Relaxed crystal structures

ScMnPd2 (P4/mmm), relaxed in r2SCAN:
{"group": "P4/mmm", "cell": {"a": 4.27, "c": 3.535}, "sites": [["Sc", "1a", 0, 0, 0], ["Mn", "1c", 0.5, 0.5, 0], ["Pd", "2e", 0, 0.5, 0.5]]}

ScMnPd2 (P4/mmm), relaxed in r2SCAN:
{"group": "P4/mmm", "cell": {"a": 3.303, "c": 6.018}, "sites": [["Sc", "1a", 0, 0, 0], ["Mn", "1b", 0, 0, 0.5], ["Pd", "2h", 0.5, 0.5, 0.2599]]}

ScMnRh2 (P4/mmm), relaxed in r2SCAN:
{"group": "P4/mmm", "cell": {"a": 3.147, "c": 6.172}, "sites": [["Sc", "1a", 0, 0, 0], ["Mn", "1b", 0, 0, 0.5], ["Rh", "2h", 0.5, 0.5, 0.2583]]}

ScFeRh2 (P4/mmm), relaxed in r2SCAN:
{"group": "P4/mmm", "cell": {"a": 4.301, "c": 3.196}, "sites": [["Sc", "1a", 0, 0, 0], ["Fe", "1c", 0.5, 0.5, 0], ["Rh", "2e", 0, 0.5, 0.5]]}

CmScRh2 (P4/mmm), relaxed in r2SCAN:
{"group": "P4/mmm", "cell": {"a": 3.301, "c": 6.823}, "sites": [["Sc", "1a", 0, 0, 0], ["Cm", "1b", 0, 0, 0.5], ["Rh", "2h", 0.5, 0.5, 0.2261]]}

ScMnNi2 (P4/mmm), relaxed in r2SCAN:
{"group": "P4/mmm", "cell": {"a": 4.105, "c": 3.278}, "sites": [["Sc", "1a", 0, 0, 0], ["Mn", "1c", 0.5, 0.5, 0], ["Ni", "2e", 0, 0.5, 0.5]]}

MnScN2 (C2/m), relaxed in r2SCAN:
{"group": "C2/m", "cell": {"a": 5.249, "b": 3.198, "c": 5.133, "beta": 105.99}, "sites": [["Mn", "2a", 0, 0, 0], ["Sc", "2d", 0, 0.5, 0.5], ["N", "4i", 0.2381, 0, 0.7593]]}

ScFePt2 (P4/mmm), relaxed in r2SCAN:
{"group": "P4/mmm", "cell": {"a": 4.051, "c": 3.746}, "sites": [["Sc", "1a", 0, 0, 0], ["Fe", "1c", 0.5, 0.5, 0], ["Pt", "2e", 0, 0.5, 0.5]]}
